Relaxed structures from a DFT study of atomic O adsorbed on aminated monoclinic HfO2(001), with 3.8 bridging NH2 and 3.8 bridging OH per nm²

They can include metastable forms and reference structures, such as a clean host or a free molecule. Learned potentials proposed many of the starting structures, and made any amorphous part.

A slab (H24Hf32N8O65), relaxed in r2SCAN+rVV10 with the first 40 atoms held:
129
Lattice="10.179 0 0 0 10.3684 0 0 0 29" pbc="T T F"
H 4.284 1.05 5.001
H 9.373 1.047 5
H 4.287 6.232 5
H 9.374 6.232 5.001
H 3.098 2.048 5.49
H 8.188 2.046 5.488
H 3.101 7.231 5.486
H 8.187 7.23 5.488
N 3.767 1.36 5.815
N 8.857 1.359 5.814
N 3.769 6.543 5.813
N 8.856 6.543 5.814
O 4.429 3.962 6.258
O 9.518 3.962 6.258
O 4.428 9.146 6.258
O 9.518 9.146 6.258
H 0.518 0.019 6.366
H 5.608 0.019 6.365
H 0.519 5.203 6.365
H 5.607 5.203 6.369
O 1.145 0.739 6.639
O 6.234 0.739 6.64
O 1.146 5.925 6.638
O 6.234 5.923 6.642
Hf 2.993 4.974 7.156
Hf 8.082 4.974 7.157
Hf 2.992 10.159 7.157
Hf 8.082 10.158 7.157
Hf 5.071 2.413 7.383
Hf 10.161 2.412 7.382
Hf 5.071 7.597 7.383
Hf 10.16 7.596 7.383
O 1.775 3.385 7.637
O 6.864 3.384 7.637
O 1.775 8.568 7.637
O 6.864 8.569 7.637
O 3.574 1.24 8.471
O 8.664 1.239 8.471
O 3.574 6.424 8.47
O 8.663 6.423 8.471
O 4.039 3.894 8.771
O 9.127 3.897 8.773
O 4.045 9.083 8.769
O 9.124 9.081 8.789
O 0.777 1.696 9.333
O 5.872 1.693 9.327
O 0.78 6.878 9.329
O 5.871 6.878 9.328
Hf 2.461 7.968 9.648
Hf 2.466 2.772 9.654
Hf 7.556 2.773 9.655
Hf 7.546 7.967 9.669
Hf 4.713 0.219 10.11
Hf 9.787 0.226 10.117
Hf 4.7 5.402 10.102
Hf 9.783 5.411 10.106
O 1.328 9.505 10.348
O 1.317 4.3 10.359
O 6.413 4.296 10.364
O 6.432 9.501 10.375
O 3.137 1.331 11.048
O 3.129 6.519 11.034
O 8.217 1.335 11.053
O 8.217 6.528 11.055
O 3.62 3.839 11.327
O 8.713 3.837 11.329
O 3.626 9.026 11.306
O 8.72 9.041 11.386
O 0.339 0.865 12.028
O 5.441 0.866 12.021
O 0.324 6.035 12.009
O 5.436 6.049 11.993
Hf 2.043 4.931 12.258
Hf 7.149 4.943 12.266
Hf 2.055 10.13 12.264
Hf 7.172 10.16 12.309
Hf 4.279 2.388 12.717
Hf 9.377 2.411 12.728
Hf 4.273 7.573 12.665
Hf 9.387 7.58 12.739
O 0.942 8.581 12.948
O 0.904 3.453 13.037
O 5.966 3.482 13.037
O 5.994 8.632 12.979
O 2.704 1.258 13.614
O 7.819 1.314 13.621
O 2.728 6.433 13.584
O 7.776 6.455 13.627
O 3.184 3.916 13.902
O 8.283 3.968 13.905
O 3.23 9.105 13.874
O 8.257 9.136 14.051
O 4.948 1.814 14.724
O 4.969 6.958 14.686
O 10.101 6.958 14.699
O 10.042 1.865 14.786
Hf 1.73 7.904 14.924
Hf 6.699 7.934 14.895
Hf 1.692 2.742 15.005
Hf 6.761 2.755 14.965
Hf 3.772 0.195 15.227
Hf 3.753 5.364 15.212
Hf 8.833 5.441 15.247
Hf 8.9 0.295 15.377
O 0.616 9.596 15.433
O 0.507 4.458 15.69
O 5.628 4.476 15.719
O 5.68 9.585 15.727
H 6.291 0.013 15.948
H 1.136 5.167 15.98
H 1.128 10.23 15.978
O 2.372 1.225 16.14
O 7.23 1.185 16.088
H 6.214 5.154 16.103
O 2.352 6.392 16.124
O 7.549 6.668 16.192
N 2.988 8.983 16.543
N 2.979 3.819 16.567
N 8.051 3.834 16.554
H 3.616 3.107 16.906
H 8.766 3.176 16.852
H 3.627 8.284 16.901
N 8.562 9.366 17.178
H 2.452 9.313 17.339
O 9.344 0.169 17.399
H 7.524 4.052 17.392
H 2.46 4.151 17.371
H 9.11 8.535 17.385
H 7.749 9.401 17.787
